Crystal record: NbTi2MoB4 (Amm2)

This crystal was built from NbW2MoB4 (Amm2; itself a constructed crystal) by replacing W by Ti.

Structure relaxed by r2SCAN in a DFT program. Relaxed separately: PBEsol and the machine-learned potential PET-MAD-S 1.6.

Computing times, on virtual CPUs of a shared AMD EPYC server
Method | k-points | One run
r2SCAN | 6×12×12 | 2 min on 1 CPU
PBEsol | 6×12×12 | 79 s on 1 CPU
r2SCAN+D3(BJ) | 6×12×12 | 77 s on 1 CPU
HSE06 | 5×10×10 | 1.7 min on 4 CPUs
PET-MAD-S 1.6 | n/a | under 1 s on 1 CPU
One run is the wall time to compute the 8-atom cell from scratch, at fixed geometry with those k-points, plus any analysis of its bands, orbitals and charges, which differs between methods.

The resistivity is only the part that phonons cause in a perfect, ordered crystal, by the Boltzmann equation with harmonic phonons and no thermal expansion. In tests, half of 74 compounds measured 1.1 to 2 times r2SCAN's value, or 1.2 to 2.1 times PBEsol's, in part from their defects. A quarter measured more, carbides often several times as much, and a few about a third less than was computed. The mean over directions is the inverse of the mean conductivity, and is near a polycrystal's value.

The crystal is orthorhombic (Amm2). Its primitive cell in POSCAR format:
NbTi2MoB4
1.0
6.1786 0 0
0 1.6076 4.2723
0 -1.6076 4.2723
B Nb Mo Ti
4 1 1 2
Direct
0 0.7052 0.7052
0.5 0.7045 0.7045
0.2525 0.5883 0.5883
0.7475 0.5883 0.5883
0 0.9992 0.9992
0.5 0.002 0.002
0.2519 0.2924 0.2924
0.7481 0.2924 0.2924

Property | r2SCAN | PBEsol | PET-MAD-S 1.6
Formation energy (eV/atom) | −0.872 | −0.877 | −0.885
Volume per atom (Å³) | 10.61 | 10.43 | 10.67
Resistivity from phonons at 300 K (mean over directions), in μΩ cm | 16.9 | 15.3 | n/a
Bulk modulus (GPa) | n/a | 263 | 207

It has no band gap in r2SCAN, and the states at the Fermi level are mainly Ti d, Mo d and Nb d. It has none in HSE06 either.

At 0 K, r2SCAN finds no imaginary vibration in a supercell of 256 atoms.